Relaxed structures: amorphous SiO2/HfO2 with an oxide layer of 75% Li and 25% Ag

Each slab has the added oxide between SiO2 below and HfO2 above. Learned potentials melted, quenched and relaxed it. DFT then relaxed only its middle, for up to 12 steps.

A slab (Ag2Hf24Li6O100Si24), relaxed in r2SCAN:
156
Lattice="10.5 0 0 0 10.5 0 0 0 28" pbc="T T F"
O 3.676 7.601 5.39
O 3.082 10.198 5.523
O 5.307 5.463 5.605
O 2.122 2.226 5.686
O 2.661 4.949 5.68
O 0.123 4.007 5.881
O 5.762 9.239 5.896
Si 3.829 6.07 5.987
O 0.396 0.261 6.114
O 7.866 4.524 6.138
O 7.292 7.121 6.13
Si 4.127 9.036 6.069
O 8.884 2.026 6.239
Si 1.704 3.715 6.243
O 8.358 9.813 6.193
Si 1.979 0.696 6.262
Si 6.698 5.622 6.486
Si 9.169 3.607 6.564
Si 7.172 8.71 6.562
Si 9.377 0.523 6.692
O 3.804 6.419 7.569
O 4.008 9.13 7.685
O 1.901 3.538 7.845
O 2.336 0.606 7.857
O 6.119 5.39 8.037
O 9.402 3.874 8.149
O 7.287 8.563 8.196
O 9.405 0.626 8.319
O 8.967 6.445 8.432
Si 3.455 10.267 8.681
Si 4.685 5.792 8.761
Si 9.754 5.168 9.054
O 0.86 5.498 9.106
Si 8.414 7.812 9.107
O 4.608 0.813 9.203
Si 2.049 4.354 9.261
O 3.668 4.659 9.333
O 9.633 8.834 9.431
Si 9.57 10.425 9.747
O 2.707 9.402 9.803
O 4.96 6.784 9.976
O 0.368 0.578 10.439
O 9.466 5.025 10.614
O 7.811 7.447 10.578
O 1.799 3.664 10.736
O 8.359 0.164 10.831
Si 4.744 1.117 10.812
O 6.256 1.543 11.065
O 4.035 2.512 11.238
O 8.45 2.798 11.184
Li 5.454 3.916 11.437
Si 2.951 9.239 11.374
Si 4.543 6.695 11.562
O 4.187 10.315 11.629
Si 7.755 1.421 11.651
Si 8.681 4.28 11.796
O 7.238 5.148 11.805
O 3.335 7.746 11.82
Si 0.765 0.465 12.011
Si 2.636 2.96 11.966
Si 7.301 6.794 11.952
O 4.301 5.252 12.112
O 1.565 9.525 12.12
O 1.949 1.53 12.324
O 5.833 7.38 12.292
O 10.161 0.503 13.093
O 7.61 1.467 13.282
O 9.262 4.307 13.253
O 8.149 7.121 13.294
O 2.879 3.456 13.491
O 5.114 1.394 13.872
Li 4.393 4.616 13.889
Ag 4.546 8.978 13.87
Ag 0.714 4.045 14.116
Li 0.728 9.484 14.131
Li 8.88 0.351 14.306
Si 6.486 2.112 14.337
O 6.258 3.743 14.338
Li 7.948 4.766 14.466
Si 8.029 8.203 14.539
O 6.696 9.123 14.529
O 2.595 9.947 14.647
O 9.402 9.04 14.675
Hf 3.277 1.31 14.826
O 7.106 1.951 15.844
O 1.768 2.212 15.904
O 7.888 7.535 16.04
O 4.319 2.654 16.228
O 4.341 0.131 16.305
O 4.39 5.17 16.321
O 0.946 7.871 16.316
O 4.38 8.04 16.304
O 7.857 4.842 16.39
O 1.004 4.969 16.395
O 0.81 10.353 16.481
Hf 6.095 3.89 16.617
Hf 6.114 9.157 16.647
O 7.965 10.188 16.608
Hf 2.591 9.129 16.676
Hf 2.69 3.928 16.77
Hf 9.754 9.102 16.796
Li 9.676 4.085 16.881
O 9.62 2.326 17.488
Hf 0.877 1.35 17.818
Hf 7.918 1.29 17.812
Hf 7.957 6.307 17.848
Hf 0.885 6.448 17.837
Hf 4.404 1.365 17.944
Hf 4.425 6.61 17.858
O 6.253 7.682 17.978
O 6.182 2.513 18.128
O 9.594 7.623 18.093
O 2.661 7.663 18.124
O 2.624 2.53 18.252
O 6.116 5.189 18.296
O 2.687 10.442 18.286
O 6.036 10.441 18.274
O 2.705 5.205 18.358
O 9.663 5.188 18.376
O 9.693 10.469 18.398
O 0.903 1.096 19.991
O 4.403 1.099 19.985
O 7.894 1.098 19.987
O 0.905 6.348 19.995
O 7.896 6.349 19.999
O 4.407 6.35 19.997
O 0.907 3.819 20.184
O 4.404 3.822 20.189
O 7.902 3.822 20.187
O 0.906 9.069 20.187
O 4.409 9.068 20.19
O 7.905 9.068 20.187
Hf 2.656 4.935 20.478
Hf 6.154 4.939 20.481
Hf 9.656 4.935 20.476
Hf 2.658 10.183 20.471
Hf 6.155 10.184 20.471
Hf 9.655 10.184 20.472
Hf 0.905 2.346 21.574
Hf 4.404 2.344 21.574
Hf 7.901 2.348 21.573
Hf 0.906 7.598 21.579
Hf 4.407 7.597 21.583
Hf 7.905 7.599 21.583
O 2.657 1.049 21.944
O 6.15 1.052 21.945
O 9.648 1.051 21.944
O 2.653 3.491 22.003
O 6.153 3.493 22.003
O 9.656 3.492 21.996
O 2.656 6.301 21.953
O 6.153 6.302 21.961
O 9.656 6.301 21.951
O 2.656 8.743 22.001
O 6.158 8.746 22.005
O 9.656 8.744 22.001

A slab (Ag2Hf24Li6O100Si24), relaxed in r2SCAN:
156
Lattice="10.5 0 0 0 10.5 0 0 0 28" pbc="T T F"
O 2.317 4.683 5.371
O 10.159 4.002 5.534
O 4.77 3.497 5.565
O 4.715 6.122 5.642
O 7.372 3.883 5.923
Si 3.841 4.795 5.964
O 1.594 2.268 6.145
Si 1.159 3.825 6.16
O 6.919 7.622 6.176
O 6.469 1.469 6.397
Si 6.066 3.047 6.448
O 2.811 0.039 6.517
Si 8.874 3.632 6.485
O 8.157 9.908 6.518
Si 5.41 7.195 6.652
O 4.389 8.449 6.72
O 8.982 2.022 6.779
O 9.612 7.793 6.932
Si 7.846 0.887 7.074
Si 8.081 8.376 7.059
Si 2.26 1.358 7.294
Si 3.17 9.232 7.411
O 3.602 4.779 7.563
O 1.856 8.238 7.577
O 1.033 4.197 7.746
O 8.996 4.578 7.808
O 5.712 3.369 8.02
O 3.384 2.216 8.106
Si 0.318 7.854 8.053
O 5.585 6.609 8.167
O 1.217 0.791 8.396
Si 4.162 3.597 8.505
O 7.567 8.204 8.619
O 7.768 0.681 8.66
Si 10.361 4.846 8.661
O 0.245 6.421 8.826
O 3.718 9.927 8.787
O 10.392 9.069 9.029
Si 6.629 7.071 9.357
Si 0.593 10.426 9.564
O 4.011 4.006 10.015
Si 8.34 1.019 10.128
O 7.424 5.976 10.149
O 10.27 4.345 10.171
O 9.937 0.795 10.289
O 7.955 2.55 10.401
Si 3.381 9.811 10.443
O 5.847 8.055 10.462
Li 6.029 9.985 10.453
O 1.76 10.131 10.633
O 4.47 0.203 11.155
O 3.441 8.315 11.153
O 7.622 0.1 11.295
Ag 8.714 7.418 11.343
Si 4.566 4.433 11.442
O 6.018 3.801 11.678
O 4.67 6.018 11.674
Si 4.825 7.649 11.703
Si 7.496 3.22 11.79
Si 10.192 4.619 11.767
O 0.783 3.559 12.309
O 8.675 4.214 12.295
Li 0.672 0.516 12.39
O 10.373 6.092 12.377
O 3.46 3.892 12.484
O 2.3 1.419 12.726
Si 7.932 0.463 12.947
Li 4.082 0.697 12.938
Si 2.153 2.979 12.894
O 7.538 2.074 12.954
Li 6.79 5.962 13.042
O 5.428 7.988 13.145
O 9.464 0.158 13.207
O 8.02 7.259 13.639
O 6.842 10.377 14.014
Li 8.238 3.337 14.319
O 6.727 4.604 14.289
Ag 4.362 5.082 14.446
Hf 9.835 6.528 14.375
O 2.24 3.166 14.528
O 0.673 7.95 14.592
Li 10.082 9.572 14.602
O 4.308 1.249 14.821
O 0.341 4.871 14.836
Hf 6.736 8.332 14.825
Si 2.852 1.796 15.292
O 1.691 0.674 15.575
O 8.624 8.884 15.597
Hf 6.186 1.236 15.916
O 8.006 2.299 15.91
O 5.843 6.756 15.924
O 8.577 5.887 15.966
O 2.945 6.107 16.022
O 3.516 9.02 16.078
O 5.57 3.143 16.224
Hf 6.722 4.957 16.198
Hf 1.84 7.946 16.247
Hf 1.537 4.552 16.374
O 6.398 9.688 16.549
O 2.8 2.686 16.684
O 0.617 6.455 17.034
O 0.446 9.367 17.03
Si 1.192 0.337 17.13
O 10.432 1.252 17.487
O 10.423 4.043 17.499
Hf 8.592 9.54 17.463
O 5.04 1.105 17.624
Hf 8.969 2.563 17.672
Hf 9.388 5.915 17.796
Hf 4.221 6.471 17.773
Hf 4.37 9.603 17.769
Hf 4.347 3.104 17.875
O 5.37 4.857 17.909
O 2.448 0.443 18.133
O 7.819 0.867 18.147
O 7.927 4.374 18.086
O 2.778 4.547 18.217
O 8.293 7.745 18.161
O 2.672 7.888 18.204
O 5.311 7.971 18.312
O 3.82 2.629 19.844
O 9.071 2.626 19.847
O 3.816 6.136 19.842
O 9.068 6.125 19.846
O 3.822 9.627 19.84
O 9.073 9.621 19.848
O 1.295 2.629 20.036
O 6.547 2.628 20.041
O 1.292 6.13 20.035
O 6.543 6.128 20.038
O 1.296 9.628 20.035
O 6.548 9.627 20.04
Hf 2.413 0.878 20.325
Hf 7.663 0.877 20.333
Hf 2.409 4.381 20.326
Hf 7.66 4.379 20.332
Hf 2.412 7.879 20.324
Hf 7.661 7.877 20.331
Hf 5.075 2.627 21.428
Hf 10.327 2.626 21.428
Hf 5.072 6.129 21.426
Hf 10.325 6.127 21.428
Hf 5.075 9.626 21.425
Hf 10.33 9.624 21.427
O 0.976 0.876 21.848
O 3.784 0.88 21.797
O 9.036 0.879 21.803
O 3.78 4.383 21.797
O 9.034 4.379 21.802
O 3.783 7.884 21.797
O 9.034 7.876 21.804
O 6.224 0.877 21.854
O 0.974 4.378 21.851
O 6.221 4.378 21.854
O 0.976 7.878 21.851
O 6.223 7.875 21.853

A slab (Ag2Hf24Li6O100Si24), relaxed in r2SCAN:
156
Lattice="10.5 0 0 0 10.5 0 0 0 28" pbc="T T F"
O 1.498 8.148 5.356
O 4.139 8.991 5.486
O 9.318 9.075 5.458
O 6.758 9.815 5.726
O 3.448 6.298 5.776
Si 2.994 7.885 5.959
Si 0.307 8.926 6.147
O 0.81 10.486 6.25
Si 5.265 9.789 6.412
Si 8.231 9.89 6.384
O 5.073 0.924 6.586
O 8.931 0.849 6.776
O 4.364 3.748 6.817
O 0.397 2.699 7.028
Si 3.603 5.219 7.037
Si 0.012 1.104 7.139
Si 4.455 2.186 7.423
O 2.082 4.79 7.467
O 2.952 1.601 7.622
O 2.825 8.132 7.567
O 10.45 8.149 7.566
O 5.263 8.869 7.789
O 8.076 9.159 7.817
Si 1.056 3.74 8.137
O 4.382 6.175 8.145
O 8.307 6.559 8.237
Si 4.171 7.804 8.425
Si 9.045 8.014 8.395
O 0.596 0.721 8.637
O 5.297 2.321 8.822
O 6.665 4.502 8.938
O 10.365 4.466 8.944
Si 2.056 1.378 8.955
Li 6.732 9.927 9.205
O 1.79 2.918 9.354
Si 7.569 5.757 9.45
Si 6.146 3.256 9.833
O 9.412 8.341 9.925
O 2.481 0.296 10.049
O 4.125 8.26 9.958
O 6.655 6.873 10.216
O 7.202 2.211 10.511
O 8.621 5.292 10.546
O 8.052 10.477 10.492
Si 10.171 4.786 10.586
Li 9.706 1.546 10.83
O 5.717 10.295 10.842
O 5.212 3.869 10.987
O 0.707 5.815 11.13
Si 8.866 9.228 11.157
Si 4.699 9.07 11.264
O 3.538 1.929 11.397
Si 6.841 0.902 11.539
O 9.995 3.39 11.518
Si 2.677 0.593 11.672
Si 6.765 7.139 11.834
Si 4.602 2.865 12.116
O 7.982 8.232 12.099
O 3.549 9.757 12.118
O 9.931 9.989 12.099
O 5.438 7.995 12.194
O 5.797 1.843 12.563
Ag 1.677 6.847 12.64
O 6.991 5.891 12.746
O 1.611 0.665 12.791
O 7.701 0.501 12.917
Si 10.059 3.354 13.213
O 3.834 3.736 13.182
Si 9.291 0.25 13.448
O 1.095 3.772 13.492
O 9.754 1.79 13.582
Li 2.421 9.633 13.778
O 8.994 4.274 14.011
Si 2.569 3.83 14.177
O 2.862 7.833 14.162
Li 7.822 8.584 14.168
Li 6.854 2.171 14.26
O 2.692 5.345 14.737
Hf 7.068 5.526 14.717
Ag 10.371 6.126 14.735
O 9.24 9.738 14.66
O 5.245 6.431 14.832
O 6.09 3.738 14.961
Si 3.647 6.668 14.983
O 2.637 2.738 15.332
O 8.136 7.195 15.379
O 3.402 7.006 16.566
O 0.443 7.343 16.627
O 7.52 2.154 16.726
Hf 9.172 8.686 16.7
O 0.234 2.139 16.847
O 0.3 4.628 16.835
O 7.488 4.838 16.783
O 3.687 9.716 16.793
O 7.389 9.671 16.793
O 0.446 9.844 16.8
Hf 5.788 3.472 16.927
O 3.904 4.319 17.044
Hf 1.961 3.347 17.114
Hf 2.062 8.549 17.188
Li 5.591 8.764 17.239
Hf 9.128 3.275 17.301
O 5.32 1.732 17.794
O 5.608 7.041 18.148
Hf 7.342 0.575 18.198
O 8.957 7.181 18.176
Hf 3.891 0.444 18.329
Hf 0.332 0.693 18.31
O 2.287 1.776 18.274
Hf 3.865 5.915 18.306
Hf 0.318 6.048 18.291
Hf 7.298 6.064 18.421
O 2.101 7.134 18.648
O 9.069 1.853 18.698
O 9.144 9.846 18.658
O 5.756 4.538 18.779
O 2.037 4.625 18.781
O 9.116 4.647 18.832
O 2.045 9.809 18.834
O 5.646 9.921 18.848
O 3.85 0.501 20.445
O 0.366 5.758 20.446
O 3.866 5.754 20.449
O 0.365 0.509 20.451
O 7.37 0.503 20.45
O 7.348 5.757 20.45
O 0.36 3.235 20.648
O 3.859 3.225 20.632
O 7.355 3.231 20.638
O 0.365 8.481 20.638
O 3.863 8.477 20.64
O 7.366 8.481 20.648
Hf 2.113 4.348 20.929
Hf 9.107 4.346 20.931
Hf 5.605 4.35 20.933
Hf 2.114 9.599 20.931
Hf 5.613 9.592 20.93
Hf 9.117 9.6 20.937
Hf 0.361 1.762 22.034
Hf 3.857 1.761 22.026
Hf 7.358 1.764 22.029
Hf 0.365 7.014 22.029
Hf 3.862 7.011 22.033
Hf 7.361 7.01 22.035
O 2.109 0.47 22.406
O 5.607 0.47 22.393
O 9.115 0.472 22.408
O 2.114 5.721 22.4
O 5.607 5.718 22.411
O 9.11 5.721 22.397
O 2.114 2.913 22.457
O 5.605 2.911 22.457
O 9.103 2.911 22.456
O 2.112 8.163 22.459
O 5.612 8.161 22.46
O 9.117 8.161 22.46

A slab (Ag2Hf24Li6O100Si24), relaxed in r2SCAN:
156
Lattice="10.5 0 0 0 10.5 0 0 0 28" pbc="T T F"
O 9.98 6.447 5.252
O 8.835 9.25 5.273
O 1.002 4.284 5.598
O 8.344 1.584 5.679
Si 9.176 7.733 5.89
O 3.7 4.014 6.015
O 8.813 4.104 5.993
O 5.351 8.254 6.046
O 4.013 0.08 6.053
O 2.123 1.965 6.119
Si 10.143 5.045 6.092
O 7.734 7.048 6.082
Si 8.335 0.041 6.201
O 6.27 3.27 6.264
Si 2.203 3.553 6.424
Si 7.845 2.907 6.515
O 1.362 9.98 6.477
O 6.756 10.362 6.541
O 5.545 5.747 6.634
Si 2.582 0.539 6.706
Si 5.262 9.753 6.67
Si 5.084 4.227 6.832
Si 6.294 7.138 6.763
O 10.095 8.07 7.187
O 9.394 0.018 7.457
Si 0.196 9.522 7.542
O 10.331 5.324 7.695
O 1.98 3.914 8.012
O 7.871 2.614 8.13
O 2.798 0.661 8.305
O 6.611 7.559 8.311
O 4.989 9.603 8.257
O 4.756 4.007 8.401
Si 0.583 4.335 8.741
O 10.26 2.956 8.914
O 0.914 9.46 8.991
Si 5.924 8.708 9.258
Si 8.739 2.819 9.546
Li 8.188 7.447 9.505
Si 2.059 10.492 9.565
Si 4.673 4.035 10.014
O 0.844 5.278 10.032
O 7.178 9.286 10.011
O 4.871 7.904 10.168
Li 8.643 10.27 10.189
O 1.301 1.107 10.394
O 8.245 4.123 10.369
O 5.835 5.045 10.443
O 3.125 9.82 10.533
O 8.804 1.581 10.612
O 3.258 4.58 10.578
O 4.827 2.564 10.749
O 7.886 6.679 11.088
Si 1.788 4.72 11.232
Si 7.287 5.221 11.172
Si 3.857 8.568 11.208
O 1.052 3.351 11.583
O 2.753 7.497 11.629
Si 1.384 1.817 11.838
Li 7.664 8.539 11.83
O 8.966 9.968 12.083
Si 9.046 1.085 12.281
Si 4.431 2.159 12.289
O 2.875 1.69 12.447
O 4.695 8.981 12.5
O 0.182 1.255 12.726
O 6.902 4.853 12.74
O 1.86 5.447 12.669
O 5.301 0.956 12.889
O 4.472 6.022 13.037
Si 2.957 6.599 12.969
O 4.65 3.446 13.241
O 8.194 1.891 13.296
Si 5.472 4.823 13.492
Si 5.135 10.03 13.646
Ag 10.409 9.403 13.742
O 6.541 9.499 14.217
O 2.626 7.463 14.256
O 3.972 10.104 14.797
Li 8.519 1.922 15.062
O 5.683 4.967 15.098
O 1.262 9.585 15.536
O 8.874 0.132 15.785
Li 4.039 1.38 15.787
Ag 7.3 6.35 15.813
Hf 3.056 8.563 15.805
Hf 7.157 9.669 16.105
O 5.966 0.835 16.476
O 3.252 3.113 16.536
O 3.101 6.322 16.611
O 5.28 8.441 16.603
Hf 0.17 0.368 16.663
Hf 4.421 4.724 16.717
O 8.422 7.991 16.696
O 10.03 2.333 16.807
O 2.111 0.816 17.576
O 5.738 3.299 17.732
O 2.34 8.531 17.772
O 5.752 5.958 17.855
O 0.977 4.527 18.239
O 8.305 4.687 18.342
O 7.147 9.809 18.307
O 10.117 9.892 18.288
Hf 5.883 1.143 18.381
Hf 2.425 2.937 18.379
Hf 9.818 3.425 18.433
Hf 2.31 6.353 18.442
Hf 5.713 8.096 18.504
Hf 9.241 8.095 18.505
O 3.517 4.676 18.646
O 4.588 9.93 18.773
Hf 6.5 4.543 18.982
Hf 2.681 10.047 18.977
Li 8.71 0.394 19.091
O 0.437 7.133 19.091
O 3.986 1.832 19.205
O 7.606 1.962 19.176
O 7.528 7.285 19.244
O 0.632 2.075 19.25
O 3.994 7.265 19.271
O 2.319 3.355 20.798
O 5.823 3.359 20.8
O 9.32 3.356 20.794
O 2.334 8.609 20.805
O 5.829 8.61 20.81
O 9.325 8.606 20.807
O 2.325 0.833 20.995
O 5.825 0.836 21.001
O 9.325 0.832 20.989
O 2.325 6.085 20.992
O 5.825 6.086 21
O 9.325 6.085 20.993
Hf 0.574 1.95 21.279
Hf 4.074 1.951 21.286
Hf 7.576 1.951 21.282
Hf 0.576 7.201 21.287
Hf 4.076 7.202 21.292
Hf 7.576 7.205 21.292
Hf 2.321 4.615 22.379
Hf 5.823 4.616 22.384
Hf 9.323 4.614 22.377
Hf 2.326 9.867 22.387
Hf 5.827 9.868 22.391
Hf 9.327 9.869 22.385
O 0.572 3.326 22.748
O 0.573 0.519 22.81
O 4.073 0.518 22.815
O 7.58 0.519 22.812
O 4.072 3.325 22.753
O 7.574 3.327 22.751
O 0.574 5.765 22.808
O 4.071 5.765 22.815
O 7.576 5.766 22.812
O 0.578 8.576 22.756
O 4.077 8.579 22.761
O 7.577 8.578 22.764

A slab (Ag2Hf24Li6O100Si24), relaxed in r2SCAN:
156
Lattice="10.5 0 0 0 10.5 0 0 0 28" pbc="T T F"
O 6.786 10.088 5.443
O 9.535 0.22 5.648
O 4.285 0.281 5.636
O 1.712 0.873 5.571
O 4.627 8.132 5.702
O 4.343 5.45 5.949
O 7.779 2.079 6.002
O 3.583 2.873 5.995
O 2.183 6.984 6.017
Si 5.308 9.598 6.053
Si 8.001 0.454 6.181
Si 3.167 1.306 6.203
O 9.868 6.897 6.327
Si 0.483 0.132 6.383
Si 3.774 6.914 6.414
O 8.024 4.979 6.594
O 0.832 9.074 6.656
Si 4.42 4.039 6.777
Si 0.841 7.464 6.805
Si 7.532 3.424 6.926
O 5.934 3.531 6.984
Si 8.569 6.41 7.216
O 7.524 7.674 7.458
O 5.565 9.463 7.65
O 7.997 10.326 7.71
O 0.487 0.898 7.829
O 3.092 1.121 7.809
O 3.866 6.94 8.058
Si 7.041 9.083 8.212
O 8.294 2.97 8.277
O 3.903 4.361 8.292
O 1.005 6.893 8.329
O 9.058 6.115 8.727
Si 1.804 0.98 8.774
Si 3.947 5.738 9.165
Si 10.487 6.385 9.488
O 2.184 10.01 9.463
Si 7.479 2.92 9.734
O 5.929 3.325 9.733
O 5.483 6.209 9.69
O 6.94 8.796 9.777
O 1.531 1.96 10.026
O 0.198 4.899 10.099
Si 5.832 7.672 10.431
O 4.44 8.484 10.391
O 7.379 1.517 10.543
O 3.063 5.692 10.525
O 8.117 4.19 10.623
O 0.103 7.427 10.733
Si 3.221 9.543 10.657
Li 8.102 10.302 10.826
O 10.077 0.161 10.934
Li 6.576 5.262 10.99
O 3.955 0.407 11.105
Si 0.476 1.531 11.176
Hf 5.151 2.013 11.153
Si 9.647 4.271 11.165
O 9.936 2.712 11.351
O 4.038 3.545 11.621
O 6.691 7.138 11.64
O 2.285 8.691 11.687
Si 3.17 4.829 11.964
Si 0.937 7.892 12.082
O 1.689 4.27 12.344
Li 7.807 1.74 12.582
O 9.706 5.04 12.569
Si 10.076 10.395 12.636
O 0.857 1.044 12.707
O 5.928 1.99 12.855
O 0.051 8.911 12.965
O 8.604 0.106 13.139
O 1.142 6.671 13.117
O 3.688 5.718 13.234
Si 0.67 5.128 13.311
Ag 6.253 7.268 13.613
O 8.015 2.852 14.081
Li 1.203 2.368 14.367
O 5.004 4.13 14.705
O 0.702 4.364 14.697
Hf 6.027 2.445 14.83
Si 4.186 5.504 14.84
O 10.156 1.354 15.107
Li 8.631 9.734 15.119
O 5.455 0.631 15.164
Si 8.878 2.328 15.314
O 5.192 6.728 15.279
O 3.028 5.455 15.994
O 7.624 1.796 16.296
O 9.408 3.433 16.365
O 1.879 2.365 16.516
O 9.97 9.473 16.497
O 2.138 9.687 16.546
O 7.35 9.339 16.564
O 7.939 6.294 16.717
Hf 0.708 0.524 16.795
Hf 0.794 4.185 16.798
O 4.978 2.489 16.875
Hf 6.325 7.491 16.961
Hf 5.932 0.353 17.07
Li 0.642 8.009 17.12
O 0.69 6.075 17.215
O 4.905 9.048 17.2
Ag 5.522 4.43 17.615
O 4.854 6.453 17.95
Hf 2.958 6.06 18.031
Hf 3.321 2.309 18.071
O 9.808 0.903 18.188
Hf 8.586 2.607 18.238
Hf 3.244 9.541 18.168
Hf 8.727 9.456 18.155
Hf 9.126 6.032 18.278
O 4.46 0.673 18.462
O 10.076 4.105 18.505
O 2.322 4.162 18.47
O 1.97 0.76 18.598
O 7.288 0.761 18.636
O 2.24 7.806 18.623
O 9.842 7.853 18.561
O 7.452 4.217 18.67
O 7.247 7.859 18.712
O 3.241 2.504 20.303
O 8.492 2.5 20.299
O 3.242 6.003 20.302
O 8.491 5.999 20.3
O 3.241 9.501 20.302
O 8.491 9.499 20.3
O 0.713 2.5 20.498
O 5.964 2.5 20.497
O 0.714 6.002 20.497
O 5.962 6 20.495
O 0.713 9.502 20.498
O 5.962 9.5 20.495
Hf 1.826 0.751 20.786
Hf 7.076 0.75 20.782
Hf 1.826 4.253 20.786
Hf 7.077 4.25 20.782
Hf 1.827 7.752 20.785
Hf 7.076 7.751 20.783
Hf 4.491 2.5 21.887
Hf 9.739 2.5 21.886
Hf 4.49 5.999 21.886
Hf 9.739 5.999 21.885
Hf 4.49 9.499 21.887
Hf 9.74 9.499 21.886
O 0.384 0.749 22.31
O 5.634 0.75 22.308
O 3.192 0.753 22.26
O 8.441 0.753 22.257
O 5.634 4.249 22.308
O 0.383 4.25 22.308
O 3.192 4.257 22.262
O 8.442 4.252 22.258
O 5.635 7.749 22.306
O 0.384 7.75 22.31
O 3.193 7.753 22.261
O 8.442 7.751 22.258

A slab (Ag2Hf24Li6O100Si24), relaxed in r2SCAN:
156
Lattice="10.5 0 0 0 10.5 0 0 0 28" pbc="T T F"
O 10.209 9.089 5.49
O 7.659 10.104 5.48
O 9.969 1.146 5.578
O 5.818 1.536 5.595
O 5.078 9.391 5.555
O 4.571 6.675 5.671
O 2.568 8.235 5.69
O 1.618 2.688 5.841
O 4.926 4.071 6.042
Si 9.177 10.267 6.011
Si 6.171 0 6.056
O 2.42 5.132 6.082
Si 4.148 8.184 6.145
O 7.561 3.459 6.23
Si 1.2 8.951 6.204
O 1.77 10.483 6.216
Si 0.911 1.338 6.347
Si 6.017 2.934 6.434
Si 4.015 5.354 6.459
Si 1.333 4.062 6.675
O 10.188 4.301 6.682
Si 8.727 3.839 7.319
O 0.701 8.116 7.508
O 6.209 0.022 7.686
O 9.097 10.41 7.651
O 4.386 8.223 7.767
O 0.667 1.459 7.946
O 5.759 2.565 8.005
O 4.184 5.686 8.068
O 1.819 3.884 8.197
O 8.077 5.046 8.18
O 8.884 2.545 8.292
Si 9.695 1.157 8.536
Si 5.887 1.155 8.796
Si 4.749 7.035 8.828
O 6.361 6.863 9.038
Si 0.97 7.788 9.043
O 1.498 6.262 9.23
Si 7.346 5.65 9.512
O 4.55 0.783 9.609
Si 1.728 4.696 9.586
O 2.083 8.789 9.636
O 7.139 1.086 9.832
O 10.129 8.132 9.871
O 9.966 0.801 10.075
O 3.085 4.201 10.324
O 4.182 7.447 10.289
O 6.634 4.479 10.388
O 8.378 6.411 10.515
O 7.704 9.078 10.548
O 0.521 4.323 10.629
Si 8.849 7.942 10.843
Si 2.982 8.372 10.918
Si 7.315 0.065 11.077
Si 4.427 0.543 11.2
O 3.453 9.812 11.557
Si 10.074 0.87 11.691
Si 3.431 3.52 11.748
O 5.861 0.069 11.819
O 3.744 1.899 11.787
Si 6.346 4.119 11.98
O 8.503 0.496 12.108
O 2.182 7.59 12.06
O 10.267 2.397 12.222
Si 0.529 3.821 12.183
O 4.716 4.319 12.276
O 9.243 7.989 12.396
Li 0.568 8.499 12.435
O 0.57 10.387 12.417
O 6.772 2.693 12.495
O 2.093 3.681 12.654
Li 8.853 6.125 12.723
O 7.024 5.416 12.753
Li 2.277 0.242 13.191
O 10.28 4.81 13.234
Ag 3.75 6.923 13.314
Li 8.677 9.558 13.497
Li 8.001 1.887 13.698
Ag 5.148 1.657 14.181
Si 6.594 5.746 14.312
O 5.528 6.937 14.406
O 7.709 0.167 14.671
O 3.33 0.314 14.722
O 6.185 4.27 14.883
O 8.046 6.277 14.972
Li 5.345 8.666 15.049
O 8.739 3.095 15.309
Hf 10.168 4.459 15.258
O 1.115 3.27 15.575
O 0.953 5.843 16.394
Hf 7.27 3.795 16.496
O 4.022 8.743 16.467
O 1.431 8.915 16.474
Hf 2.857 0.018 16.578
Hf 7.614 0.242 16.563
O 6.381 1.953 16.601
O 6.751 8.847 16.552
O 3.567 5.466 16.653
O 3.428 2.044 16.822
O 6.388 5.659 16.875
Hf 7.761 7.101 16.917
Hf 2.463 3.78 16.98
Hf 2.651 7.264 16.971
O 8.993 4.949 17.128
O 9.375 10.345 17.237
O 9.425 7.486 17.906
Hf 0.224 9.248 18.103
O 4.185 0.123 18.163
Hf 5.066 1.987 18.213
Hf 0.017 5.713 18.213
Hf 5.334 8.955 18.185
Hf 5.017 5.453 18.284
O 1.535 0.14 18.498
O 3.998 3.745 18.514
O 6.55 3.714 18.53
O 1.259 4.075 18.516
O 4.051 7.268 18.47
O 6.631 0.194 18.562
O 1.401 7.287 18.598
O 6.673 7.332 18.664
O 0.2 2.038 20.267
O 5.45 2.04 20.271
O 0.205 5.541 20.269
O 5.453 5.538 20.27
O 0.203 9.042 20.27
O 5.453 9.041 20.271
O 2.728 2.04 20.469
O 7.979 2.039 20.466
O 2.732 5.538 20.467
O 7.981 5.539 20.464
O 2.731 9.04 20.467
O 7.98 9.039 20.474
Hf 1.617 0.288 20.752
Hf 6.868 0.289 20.756
Hf 1.618 3.789 20.754
Hf 6.867 3.789 20.753
Hf 1.62 7.289 20.753
Hf 6.869 7.289 20.755
Hf 4.203 2.039 21.858
Hf 9.454 2.038 21.854
Hf 4.205 5.537 21.857
Hf 9.454 5.538 21.855
Hf 4.205 9.039 21.856
Hf 9.457 9.038 21.858
O 0.253 0.29 22.227
O 5.501 0.291 22.229
O 0.25 3.788 22.224
O 5.5 3.788 22.227
O 0.252 7.29 22.226
O 5.502 7.287 22.227
O 3.06 0.289 22.28
O 8.311 0.291 22.282
O 3.058 3.789 22.282
O 8.309 3.789 22.277
O 3.061 7.29 22.279
O 8.311 7.286 22.281
